Relaxed structures: amorphous C63H23N8Si6 at 2.161 g/cm³

A learned potential made each cell by melting and quenching, and DFT then relaxed it at 0 K.

A cell of the glass, at a fixed density (C74H27N9Si7), relaxed in r2SCAN+rVV10:
117
Lattice="9.8368 0 0 0 9.8368 0 0 0 9.8368" pbc="T T T"
C 9.066 9.561 0.097
C 2.354 1.378 0.347
C 3.973 7.004 0.294
C 2.749 3.634 0.374
C 5.81 8.555 0.373
C 7.764 0.326 0.453
H 4.84 0.694 0.535
H 8.577 2.318 0.55
C 2.702 5.014 0.55
C 6.307 3.489 0.731
N 9.815 4.203 0.748
H 5.325 3.929 0.824
H 7.863 6.665 0.75
C 2.303 0.04 0.912
C 4.796 9.562 1.029
C 2.196 2.531 1.127
C 3.385 9.106 1.128
H 7.136 3.965 1.241
C 3.231 7.667 1.249
H 6.287 7.997 1.184
H 1.345 9.448 1.178
C 1.764 5.771 1.343
C 0.464 5.213 1.49
C 7.54 0.47 1.922
C 2.131 7.035 1.92
H 6.729 1.177 2.063
H 5.115 9.735 2.063
H 8.456 0.879 2.359
C 1.667 2.664 2.425
C 9.499 5.881 2.447
H 7.301 9.376 2.408
H 0.932 1.925 2.744
C 8.281 5.264 2.878
C 7.146 6.083 3.034
C 9.835 7.152 2.989
C 1.338 7.666 2.992
C 5.86 5.559 3.256
C 1.934 3.702 3.351
C 5.769 4.164 3.41
C 3.28 4.358 3.438
C 7.415 7.422 3.411
C 4.462 3.568 3.483
C 8.25 3.983 3.494
C 4.722 6.351 3.636
C 8.741 7.871 3.581
C 6.95 3.449 3.703
H 7.339 1.396 3.769
C 3.472 5.695 3.766
C 6.361 8.093 4.039
C 4.354 2.339 4.111
H 2.624 6.26 4.113
C 5.005 7.674 4.062
C 1.67 8.552 4.196
H 3.364 1.956 4.331
C 9.421 3.551 4.341
C 0.96 3.983 4.315
C 6.846 2.132 4.39
C 9 8.951 4.437
C 5.427 1.737 4.728
C 0.529 9.108 4.833
C 4.263 8.547 4.951
C 6.622 9.111 4.958
H 0.185 6.83 5.06
C 2.907 8.798 5.067
H 7.271 5.454 5.22
C 7.911 9.541 5.174
H 1.331 4.337 5.276
C 9.046 2.855 5.492
C 7.692 2.219 5.637
C 5.403 9.362 5.842
C 5.047 0.983 5.877
C 8.161 0.823 6.123
N 7.398 5.828 6.149
H 4.896 6.313 6.131
N 0.231 6.7 6.058
C 9.629 1.029 6.246
C 0.611 9.701 6.214
H 7.124 2.713 6.429
H 5.437 3.492 6.442
H 2.878 5.745 6.458
C 0.053 2.382 6.672
H 1.096 2.695 6.66
Si 6.105 6.747 6.841
Si 2.338 9.37 6.824
C 4.262 1.716 6.863
Si 8.897 5.813 7.044
Si 1.636 6.261 7.045
C 4.701 3.076 7.122
C 5.828 8.683 7.206
H 3.915 7.767 7.544
Si 0.059 8.264 7.528
C 7.741 0.676 7.555
C 3.243 1.068 7.687
N 1.784 7.878 7.718
N 0.606 5.067 7.769
N 9.317 2.558 8.036
N 8.623 7.21 8.086
C 4.626 8.378 8.099
C 6.809 9.531 8.072
C 4.284 3.861 8.233
C 8.334 1.67 8.362
H 7.311 4.17 8.385
N 8.087 4.81 8.525
H 4.141 9.28 8.452
C 5.765 6.292 8.666
C 4.68 5.179 8.801
C 2.98 1.742 8.906
Si 9.659 4.105 8.94
C 3.387 3.133 9.069
N 9.805 9.295 9.068
H 5.738 1.951 9.238
Si 7.581 6.354 9.187
C 5.064 7.57 9.306
C 6.799 9.364 9.447
C 7.868 1.767 9.758
C 6.521 2.411 9.828
C 3.771 5.676 9.766

A cell of the glass, at a fixed density (C76H28N10Si7), relaxed in r2SCAN+rVV10:
121
Lattice="9.939 0 0 0 9.939 0 0 0 9.939" pbc="T T T"
C 2.279 0.814 0.015
Si 2.501 4.121 0.075
C 3.56 1.218 0.235
C 7.022 2.162 0.275
C 7.551 9.516 0.3
H 7.79 4.53 0.405
N 1.709 5.673 0.415
C 4.325 3.976 0.689
C 4.336 7.827 0.665
C 1.359 1.545 0.94
C 1.358 2.901 0.94
H 6.32 5.742 0.874
C 5.874 7.88 0.97
C 7.845 4.087 1.393
Si 8.996 7.476 1.418
C 7.534 2.724 1.499
N 8.247 9.044 1.45
C 3.893 1.803 1.554
H 0.766 3.369 1.736
C 6.414 6.477 1.657
N 3.486 7.541 1.671
C 4.469 3.027 1.786
Si 2.08 6.631 1.78
H 0.929 9.629 1.909
C 0.913 0.75 2.15
N 7.874 6.375 2.176
N 0.584 7.397 2.212
Si 6.665 9.204 2.227
C 8.161 4.959 2.438
H 3.551 9.838 2.388
H 9.854 1.014 2.506
H 4.472 6.342 2.488
C 3.452 0.954 2.684
C 7.664 2.083 2.755
C 5.488 6.069 2.841
C 5.001 3.43 3.077
N 2.317 5.484 3.097
H 0.612 7.941 3.071
C 7.212 0.805 3.162
C 1.973 1.097 3.213
H 1.841 2.168 3.436
C 5.495 4.689 3.494
C 8.596 4.263 3.597
C 8.316 2.876 3.723
C 6.131 8.384 3.828
H 5.18 8.964 3.81
C 4.195 1.262 3.91
C 5.902 6.966 3.929
H 3.253 8.623 3.873
C 4.95 2.404 4.099
C 2.571 4.867 4.084
C 7.577 0.316 4.45
C 2.06 0.422 4.595
H 0.317 5.201 4.629
C 9.332 4.655 4.842
C 5.937 4.866 4.841
C 7.064 8.969 4.78
C 2.994 9.183 4.774
C 3.527 0.625 5.02
C 8.768 2.343 4.984
C 6.266 6.26 5.057
N 2.689 4.285 5.187
H 2.124 6.965 5.21
H 1.28 0.603 5.323
H 3.44 3.593 5.257
C 8.427 1.003 5.396
C 5.492 2.558 5.393
H 8.718 5.341 5.441
H 0.137 8.362 5.411
H 3.778 6.499 5.54
C 9.54 3.348 5.593
H 5.961 0.542 5.741
C 5.988 3.797 5.782
C 7.418 8.25 5.89
C 2.922 7.04 5.957
C 3.264 8.48 6.045
C 6.943 6.949 6.091
C 5.455 1.332 6.288
C 4.033 0.734 6.441
H 9.624 6.946 6.353
C 9.76 8.027 6.417
C 8.854 0.304 6.593
C 0.556 3.147 6.583
C 8.458 8.755 6.816
C 3.952 9.223 6.965
H 3.419 1.396 7.07
C 6.316 3.96 7.164
Si 1.633 4.605 7.204
H 8.236 5.717 7.215
C 2.477 6.408 7.248
C 0.696 1.982 7.338
C 0.024 0.736 7.377
C 7.304 6.297 7.362
C 0.791 8.381 7.453
C 6.129 1.532 7.584
C 6.347 5.25 7.809
H 3.372 6.168 7.832
H 1.541 2.014 8.019
C 6.3 2.862 8.008
H 3.689 3.777 8.061
N 0.225 5.137 8.096
C 1.732 7.489 8.08
C 0.762 9.617 8.077
C 4.608 8.749 8.224
N 2.711 3.844 8.324
H 9.501 4.431 8.403
C 6.393 0.532 8.488
Si 7.954 7.667 8.519
C 5.884 9.15 8.581
C 5.562 5.319 8.911
C 2.454 8.393 9.011
C 1.835 9.648 9.066
Si 0.665 6.354 9.177
H 5.245 6.275 9.295
C 3.866 8.151 9.316
C 6.314 3.064 9.421
H 4.38 0.94 9.52
C 6.656 8.44 9.638
C 7.157 0.819 9.714
C 5.367 4.153 9.741
N 9.181 7.149 9.673

A cell of the glass, at a fixed density (C76H28N10Si7), relaxed in r2SCAN+rVV10:
121
Lattice="9.939 0 0 0 9.939 0 0 0 9.939" pbc="T T T"
C 5.989 0.199 0.076
C 1.84 3.835 0.134
H 0.909 8.742 0.145
C 3.402 3.771 0.288
C 4.083 5.129 0.268
C 4.195 2.648 0.543
N 3.78 1.305 0.634
Si 0.539 2.346 0.551
C 8.41 7.304 0.615
C 6.272 8.741 0.604
C 0.373 9.582 0.597
N 1.24 0.802 0.712
C 5.717 2.734 0.685
C 0.312 5.769 0.743
C 5.325 7.752 0.732
H 7.159 4.244 0.922
H 7.449 1.503 1.036
C 5.286 5.233 0.973
C 6.358 1.354 1.102
C 1.351 4.956 1.125
C 7.598 8.333 1.134
C 6.198 4.069 1.445
C 9.442 6.772 1.434
C 5.638 6.529 1.455
H 0.015 9.265 1.575
H 3.238 8.399 1.728
Si 2.604 0.737 1.781
N 9.831 2.868 2.036
H 5.089 0.241 2.435
C 7.839 8.794 2.444
N 2.947 9.115 2.381
C 6.005 0.827 2.49
H 3.641 6.024 2.491
C 1.728 4.872 2.61
C 6.052 6.604 2.764
C 9.483 7.053 2.79
C 6.706 4.276 2.896
Si 1.287 3.107 3.102
C 7.082 9.897 3.149
H 5.79 1.646 3.186
N 2.397 1.777 3.169
H 6.039 7.571 3.24
C 2.961 5.666 3.252
C 8.671 8.052 3.282
Si 8.909 2.331 3.366
C 6.474 5.503 3.49
N 7.555 3.46 3.601
Si 0.785 6.083 3.673
H 4.126 3.928 3.806
C 8.127 0.779 3.871
N 2.277 6.858 3.937
H 6.537 9.372 3.937
Si 2.445 8.597 3.971
H 8.922 0.155 4.273
C 3.628 4.779 4.281
H 8.687 8.266 4.344
N 1.074 9.447 4.397
N 0.341 2.494 4.474
H 7.693 3.88 4.523
H 6.846 5.663 4.503
Si 1.451 1.102 4.615
H 7.627 1.243 4.727
H 4.35 5.325 4.889
H 2.863 4.385 4.962
H 5.002 7.38 5.015
N 0.284 5.336 5.145
C 3.849 9.183 5.135
C 4.983 8.409 5.361
C 3.845 0.507 5.785
C 9.55 5.795 6.038
C 6.081 8.904 6.06
C 2.574 1.083 6.3
C 5.005 1.088 6.274
C 6.17 0.321 6.356
C 7.108 8.108 6.648
C 7.397 0.866 6.804
C 5 2.4 6.83
H 1.977 5.321 6.832
C 8.561 0.103 6.935
C 8.427 8.662 6.884
C 7.487 2.218 7.056
C 2.556 2.363 7.07
C 6.263 2.959 7.093
C 9.071 6.453 7.063
H 4.619 7.151 7.106
C 9.506 7.8 7.147
C 9.845 0.661 7.159
C 3.803 3.094 7.171
C 6.756 6.984 7.317
C 2.24 0.063 7.394
C 0.082 2.051 7.377
C 8.769 2.753 7.386
C 6.303 4.312 7.419
C 0.925 9.664 7.395
C 3.828 4.467 7.534
C 5.097 5.091 7.499
C 0.818 8.247 7.502
C 1.354 2.766 7.65
C 5.376 6.547 7.6
C 7.581 4.798 7.721
C 8.761 4.054 7.831
C 2.406 5.118 7.822
C 7.867 6.225 7.917
C 2.089 7.711 8.039
C 2.888 8.928 8.212
C 1.391 4.066 8.517
C 9.895 4.593 8.562
C 2.559 6.454 8.553
H 4.496 0.94 8.67
H 5.298 6.815 8.658
H 6.613 0.342 9.122
C 3.805 8.981 9.236
C 8.232 6.263 9.441
C 9.533 5.497 9.497
C 4.502 0.379 9.604
H 9.337 2.216 9.584
H 6.11 2.928 9.616
C 3.502 6.45 9.639
H 7.431 5.631 9.858
C 4.103 7.737 9.916
H 9.445 9.806 9.904

A cell of the glass, at a fixed density (C75H27N9Si8), relaxed in r2SCAN+rVV10:
119
Lattice="9.9418 0 0 0 9.9418 0 0 0 9.9418" pbc="T T T"
C 3.155 2.185 0.09
H 6.126 0.169 0.152
C 0.23 2.826 0.399
C 0.038 6.552 0.378
H 8.769 8.338 0.374
C 8.037 1.473 0.479
H 7.019 1.866 0.462
H 5.201 2.258 0.483
C 0.921 4.168 0.503
Si 7.476 5.918 0.736
C 8.919 2.614 0.854
N 3.968 4.884 0.852
C 0.006 5.277 0.86
C 8.876 7.404 0.931
H 8.038 0.715 1.29
N 2.855 2.506 1.448
H 3.157 7.895 1.433
Si 2.474 4.222 1.554
C 8.726 4.948 1.683
N 4.117 7.656 1.656
H 7.275 3.442 1.847
C 8.362 3.499 1.854
Si 4.625 6.028 1.884
N 6.29 6.249 1.883
H 5.789 1.876 1.959
H 1.272 7.129 2.16
H 1.087 8.88 2.292
H 0.646 2.083 2.439
H 5.42 3.484 2.466
C 9.196 7.808 2.465
Si 5.019 8.885 2.453
H 8.758 8.799 2.629
N 3.78 0.097 2.688
C 0.795 7.913 2.745
Si 3.623 1.8 2.825
C 5.41 2.452 2.817
H 2.877 9.572 2.788
N 2.177 5.282 2.879
C 8.697 5.438 3.088
C 8.797 3.07 3.293
C 0.194 2.274 3.419
Si 6.666 7 3.376
C 8.599 6.834 3.506
C 3.013 5.952 3.64
C 4.402 5.496 3.707
H 4.448 4.414 3.773
C 6.384 2.094 3.893
C 7.749 2.147 3.9
C 8.903 4.402 3.948
C 9.708 0.989 4.031
H 0.49 0.207 4.137
C 1.475 7.869 4.129
H 7.397 9.059 4.183
C 2.582 2.329 4.255
C 1.258 2.832 4.326
C 2.734 7.257 4.266
C 8.412 0.983 4.405
C 5.448 6.16 4.58
C 9.167 7.04 4.863
C 5.77 1.4 5.032
C 7.597 9.772 4.999
C 9.71 4.667 5.074
H 5.992 5.416 5.176
C 3.679 7.862 5.152
C 3.487 2.691 5.273
C 0.902 3.849 5.263
C 1.018 8.549 5.308
C 4.97 7.322 5.377
C 9.56 8.365 5.38
C 6.309 0.304 5.593
C 4.821 2.371 5.575
C 9.684 5.992 5.616
C 8.639 9.243 5.916
C 3.301 8.983 5.988
C 3.139 3.779 6.118
C 1.925 4.392 6.085
C 1.924 9.257 6.164
C 5.829 7.931 6.257
C 5.311 3.371 6.521
C 5.697 9.381 6.673
C 4.239 4.236 6.823
C 0.548 6.242 6.817
C 4.237 9.678 6.789
C 1.75 5.524 6.919
N 6.535 3.393 7.026
H 7.046 6.229 6.987
C 6.723 7.255 7.129
C 8.876 9.863 7.134
C 1.526 0.201 7.218
H 9.477 3.707 7.452
C 0.188 0.288 7.662
C 3.857 0.707 7.698
H 4.792 6.089 7.774
H 5.741 1.69 7.925
C 4.099 5.242 7.893
C 2.689 5.813 7.942
C 0.1 6.935 7.932
H 9.024 7.29 7.949
C 2.508 0.919 7.976
C 7.817 0.251 8.076
C 6.495 9.431 8.073
Si 7.429 4.123 8.169
N 9.026 4.225 8.204
C 6.933 8.008 8.229
C 4.95 1.285 8.557
C 9.831 1.002 8.839
C 2.192 6.513 9.031
C 8.435 0.91 9.119
C 0.83 6.845 9.113
H 7.442 7.706 9.128
C 5.567 0.005 9.169
C 2.171 1.7 9.168
H 1.284 4.352 9.426
Si 4.862 4.364 9.408
H 4.788 9.209 9.391
C 0.79 1.801 9.506
N 6.596 4.907 9.492
C 4.546 2.374 9.561
H 2.807 6.612 9.907

A cell of the glass, at a fixed density (C76H28N10Si7), relaxed in r2SCAN+rVV10:
121
Lattice="9.939 0 0 0 9.939 0 0 0 9.939" pbc="T T T"
C 2.412 8.296 0
Si 7.958 3.742 0.137
H 4.404 3.959 0.219
C 1.9 3.009 0.285
C 7.929 0.892 0.403
H 0.765 4.999 0.407
C 6.954 9.811 0.404
H 1.498 8.693 0.47
N 6.59 6.434 0.66
C 3.448 6.15 0.851
C 6.16 7.646 0.928
H 4.166 1.874 1.024
C 3.264 7.585 1.044
C 4.731 8.231 1.005
C 0.271 1.59 1.127
C 9.399 6.504 1.161
C 7.153 8.655 1.154
C 9.087 0.727 1.251
C 0.446 5.489 1.316
N 7.161 4.099 1.57
C 2.232 2.78 1.741
C 3.575 2.139 1.895
C 4.199 5.431 1.893
C 1.195 1.724 2.152
Si 6.099 5.427 2.152
C 9.056 7.218 2.312
C 8.185 8.512 2.268
C 9.165 9.661 2.257
C 3.166 8.144 2.433
C 4.371 8.725 2.421
H 7.07 0.788 2.459
C 0.955 5.011 2.546
C 6.267 1.478 2.643
C 3.523 4.651 2.744
C 2.133 4.054 2.767
Si 6.953 3.119 2.969
C 3.957 1.776 3.121
C 5.172 0.934 3.178
H 2.383 8.06 3.18
C 1.177 0.865 3.288
C 0.226 9.734 3.268
N 6.446 6.665 3.371
H 4.137 4.203 3.513
C 9.553 6.736 3.549
C 5.157 9.379 3.499
C 0.376 5.554 3.694
H 9.275 3.465 3.819
N 6.039 4.258 3.783
Si 6.801 8.267 3.751
C 8.495 2.723 3.869
H 7.166 0.483 3.976
C 2.076 3.34 4.117
C 3.035 2.142 4.268
C 2.092 1.015 4.39
C 0.279 8.889 4.428
H 4.604 9.202 4.437
H 3.973 6.454 4.619
Si 6.142 5.648 4.731
C 9.78 7.576 4.667
C 7.739 0.63 4.861
C 8.578 1.768 4.865
C 1.147 3.607 5.057
C 0.482 4.933 5.077
H 3.626 2.281 5.174
N 4.668 6.289 5.339
H 9.38 4.787 5.382
N 7.305 8.284 5.492
C 1.086 9.2 5.548
C 2.051 0.266 5.57
H 2.025 6.263 5.695
C 7.711 9.568 5.799
N 7.437 5.675 5.865
C 9.468 1.858 5.99
C 0.129 7.14 6.084
C 0.587 2.76 6.157
H 5.104 3.895 6.16
C 1.1 5.881 6.16
H 4.254 6.054 6.23
H 7.659 4.786 6.295
H 6.877 2.419 6.496
Si 8.12 7.067 6.627
C 0.941 8.276 6.572
C 2.826 0.423 6.772
H 3.539 1.233 6.804
C 8.24 9.901 7.03
C 9.165 0.986 7.08
H 4.451 2.691 7.215
C 5.171 3.508 7.182
C 6.585 2.964 7.406
H 6.053 6.058 7.374
C 0.967 2.961 7.47
C 1.723 5.317 7.533
H 7.288 3.781 7.565
C 1.728 8.412 7.692
H 5.013 0.914 7.788
C 2.639 9.52 7.849
C 1.829 3.991 7.902
H 8.082 9.303 7.919
C 5.314 5.788 8.094
C 4.784 4.575 8.157
N 7.98 7.37 8.247
N 9.722 1.058 8.292
C 5.787 0.95 8.538
C 6.715 1.993 8.532
C 0.489 2.118 8.523
H 3.082 2.447 8.602
C 2.274 6.173 8.585
C 1.991 7.498 8.749
H 5.028 6.53 8.81
H 4.886 8.202 8.84
C 2.715 3.404 9.013
N 8.527 4.824 9.046
C 3.832 4.317 9.293
C 3.225 9.467 9.292
C 5.806 0.002 9.499
C 7.673 2.039 9.558
C 3.133 5.578 9.624
Si 8.205 6.397 9.576
C 4.688 8.989 9.585
H 3.048 0.478 9.806
C 0.781 2.335 9.915
